Relaxed structures: P63mc CdS(10-10) on P21/m V2O5(001)

3 cells of CdS(10-10) on 4 of V2O5(001), with [0001] along [010]; the film is strained by +5.0% and +0.4% in the plane and −2.8% along its normal. The learned potential PET-MAD placed the film on the substrate, for up to three pairs of terminations. DFT then relaxed up to 6 Å on each side of the interface, with the rest of the substrate held and the rest of the film rigid, and the same atoms of each slab alone.

The strained slab of P63mc CdS(10-10) alone (36 Cd and 36 S atoms), relaxed in r2SCAN+rVV10:
72
Lattice="7.0981 0 0 0 12.4964 0 0 0 32" pbc="T T F"
S 5.961 2.197 6.617
S 5.96 6.362 6.617
S 5.962 10.529 6.617
Cd 1.187 2.199 7.295
Cd 1.186 6.364 7.296
Cd 1.187 10.53 7.295
S 2.509 0.117 7.828
Cd 5.162 0.114 7.765
S 2.508 4.283 7.829
Cd 5.162 4.279 7.765
S 2.508 8.448 7.829
Cd 5.162 8.445 7.765
Cd 1.601 0.118 10.245
S 6.12 0.111 10.194
Cd 1.6 4.284 10.245
S 6.119 4.277 10.194
Cd 1.6 8.448 10.246
S 6.121 8.441 10.194
S 2.601 2.202 11.315
Cd 5.194 2.19 11.328
S 2.601 6.367 11.315
Cd 5.194 6.356 11.328
S 2.601 10.533 11.315
Cd 5.194 10.521 11.328
Cd 1.645 2.194 13.677
S 6.151 2.198 13.692
Cd 1.645 6.359 13.677
S 6.151 6.363 13.692
Cd 1.645 10.525 13.677
S 6.151 10.529 13.692
S 2.601 0.119 14.809
Cd 5.194 0.107 14.822
S 2.601 4.285 14.809
Cd 5.194 4.273 14.822
S 2.601 8.45 14.809
Cd 5.194 8.438 14.822
Cd 1.645 0.111 17.172
S 6.151 0.115 17.186
Cd 1.645 4.276 17.172
S 6.151 4.281 17.186
Cd 1.645 8.442 17.172
S 6.151 8.446 17.186
S 2.601 2.202 18.303
Cd 5.194 2.19 18.317
S 2.601 6.367 18.303
Cd 5.194 6.356 18.317
S 2.601 10.533 18.303
Cd 5.194 10.521 18.317
Cd 1.645 2.194 20.666
S 6.151 2.198 20.681
Cd 1.645 6.359 20.666
S 6.151 6.363 20.681
Cd 1.645 10.525 20.666
S 6.151 10.529 20.681
Cd 5.149 0.114 21.749
Cd 5.149 4.279 21.749
Cd 5.149 8.445 21.749
S 2.571 0.113 21.805
S 2.571 4.278 21.805
S 2.571 8.444 21.805
Cd 1.61 0.114 24.23
S 6.054 0.116 24.168
Cd 1.61 4.279 24.23
S 6.054 4.281 24.168
Cd 1.61 8.445 24.23
S 6.054 8.447 24.168
Cd 4.729 2.198 24.703
Cd 4.729 6.363 24.703
Cd 4.729 10.529 24.703
S 2.406 2.197 25.383
S 2.406 6.362 25.383
S 2.406 10.528 25.383
